Relaxed crystal structures

Cd3PI2Br (Pm), relaxed in HSE06+D3:
{"group": "Pm", "cell": {"a": 7.072, "b": 4.375, "c": 7.467, "beta": 91.5}, "sites": [["Cd", "1a", 0, 0, 0], ["Cd", "1a", 0.4598, 0, 0.7337], ["Cd", "1b", 0.0124, 0.5, 0.5734], ["P", "1a", 0.1128, 0, 0.6922], ["I", "1a", 0.6194, 0, 0.0819], ["I", "1b", 0.1563, 0.5, 0.2085], ["Br", "1b", 0.6169, 0.5, 0.5645]]}

CdI2 (P63mc), relaxed in HSE06+D3:
{"group": "P6_3mc", "cell": {"a": 4.203, "c": 13.399}, "sites": [["Cd", "2b", "1/3", "2/3", 0], ["I", "2a", 0, 0, 0.1278], ["I", "2b", "1/3", "2/3", 0.3724]]}

Cd2PI (Pmc21), relaxed in HSE06+D3:
{"group": "Pmc2_1", "cell": {"a": 4.453, "b": 7.53, "c": 7.231}, "sites": [["Cd", "2a", 0, 0.3255, 0.951], ["Cd", "2b", 0.5, 0.9314, 0.0731], ["P", "2b", 0.5, 0.7995, 0.382], ["I", "2a", 0, 0.295, 0.3777]]}

CdIBr (Pmc21), relaxed in HSE06+D3:
{"group": "Pmc2_1", "cell": {"a": 4.345, "b": 7.195, "c": 6.895}, "sites": [["Cd", "2a", 0, 0.3423, 0], ["I", "2b", 0.5, 0.1602, 0.8355], ["Br", "2a", 0, 0.3135, 0.3761]]}

Cd2IBr (P3m1), relaxed in r2SCAN:
{"group": "P3m1", "cell": {"a": 4.196, "c": 9.395}, "sites": [["Cd", "1a", 0, 0, 0.142], ["Cd", "1a", 0, 0, 0.8584], ["I", "1b", "1/3", "2/3", 0.3222], ["Br", "1c", "2/3", "1/3", 0.7037]]}

Cd2IBr3 (Pm), relaxed in HSE06+D3:
{"group": "Pm", "cell": {"a": 6.957, "b": 4.041, "c": 6.33, "beta": 89.77}, "sites": [["Cd", "1a", 0, 0, 0], ["Cd", "1b", 0.5044, 0.5, -0.0122], ["I", "1a", 0.3366, 0, 0.2697], ["Br", "1b", 0.8328, 0.5, 0.24], ["Br", "1a", 0.6741, 0, 0.7489], ["Br", "1b", 0.166, 0.5, 0.7536]]}

Cd2IBr3 (Pmn21), relaxed in HSE06+D3:
{"group": "Pmn2_1", "cell": {"a": 4.055, "b": 13.85, "c": 6.37}, "sites": [["Cd", "2a", 0, 0.8686, 0.4835], ["Cd", "2a", 0, 0.3842, 0.005], ["I", "2a", 0, 0.0578, 0.2746], ["Br", "2a", 0, 0.2159, 0.7563], ["Br", "2a", 0, 0.6979, 0.7367], ["Br", "2a", 0, 0.549, 0.246]]}

Cd3IBr5 (Pmn21), relaxed in HSE06+D3:
{"group": "Pmn2_1", "cell": {"a": 4.036, "b": 20.766, "c": 6.28}, "sites": [["Cd", "2a", 0, 0.9104, 0.481], ["Cd", "2a", 0, 0.2565, -0.0037], ["Cd", "2a", 0, 0.5792, 0.4955], ["I", "2a", 0, 0.0375, 0.2697], ["Br", "2a", 0, 0.146, 0.7465], ["Br", "2a", 0, 0.798, 0.7383], ["Br", "2a", 0, 0.6903, 0.2472], ["Br", "2a", 0, 0.3671, 0.2405], ["Br", "2a", 0, 0.4687, 0.7416]]}

Cd3IBr5 (Pmn21), relaxed in r2SCAN:
{"group": "Pmn2_1", "cell": {"a": 4.082, "b": 20.961, "c": 6.688}, "sites": [["Cd", "2a", 0, 0.9112, 0.5012], ["Cd", "2a", 0, 0.2564, 0.9931], ["Cd", "2a", 0, 0.5779, 0.488], ["I", "2a", 0, 0.0363, 0.2709], ["Br", "2a", 0, 0.1427, 0.7717], ["Br", "2a", 0, 0.7962, 0.726], ["Br", "2a", 0, 0.6904, 0.2592], ["Br", "2a", 0, 0.3685, 0.2186], ["Br", "2a", 0, 0.4722, 0.7546]]}

CdIBr (Pmn21), relaxed in HSE06+D3:
{"group": "Pmn2_1", "cell": {"a": 4.118, "b": 14.075, "c": 6.447}, "sites": [["Cd", "2a", 0, 0.87, 0.4819], ["Cd", "2a", 0, 0.3828, 0.992], ["I", "2a", 0, 0.052, 0.2625], ["I", "2a", 0, 0.6995, 0.7581], ["Br", "2a", 0, 0.2131, 0.7565], ["Br", "2a", 0, 0.5463, 0.254]]}

Cd3IBr5 (P31m), relaxed in HSE06+D3:
{"group": "P31m", "cell": {"a": 6.939, "c": 6.294}, "sites": [["Cd", "3c", 0.337, 0, 0], ["I", "1a", 0, 0, 0.2763], ["Br", "2b", "1/3", "2/3", 0.2481], ["Br", "3c", 0.6643, 0, 0.7544]]}

Cd3IBr5 (Cm), relaxed in HSE06+D3:
{"group": "Cm", "cell": {"a": 6.933, "b": 12.016, "c": 6.73, "beta": 109.44}, "sites": [["Cd", "2a", 0.337, 0, 0], ["Cd", "4b", 0.8326, 0.1686, 0.0048], ["I", "2a", 0.0912, 0, 0.2781], ["Br", "4b", 0.0799, 0.334, 0.2492], ["Br", "2a", 0.5906, 0, 0.7595], ["Br", "4b", 0.5873, 0.332, 0.7595]]}
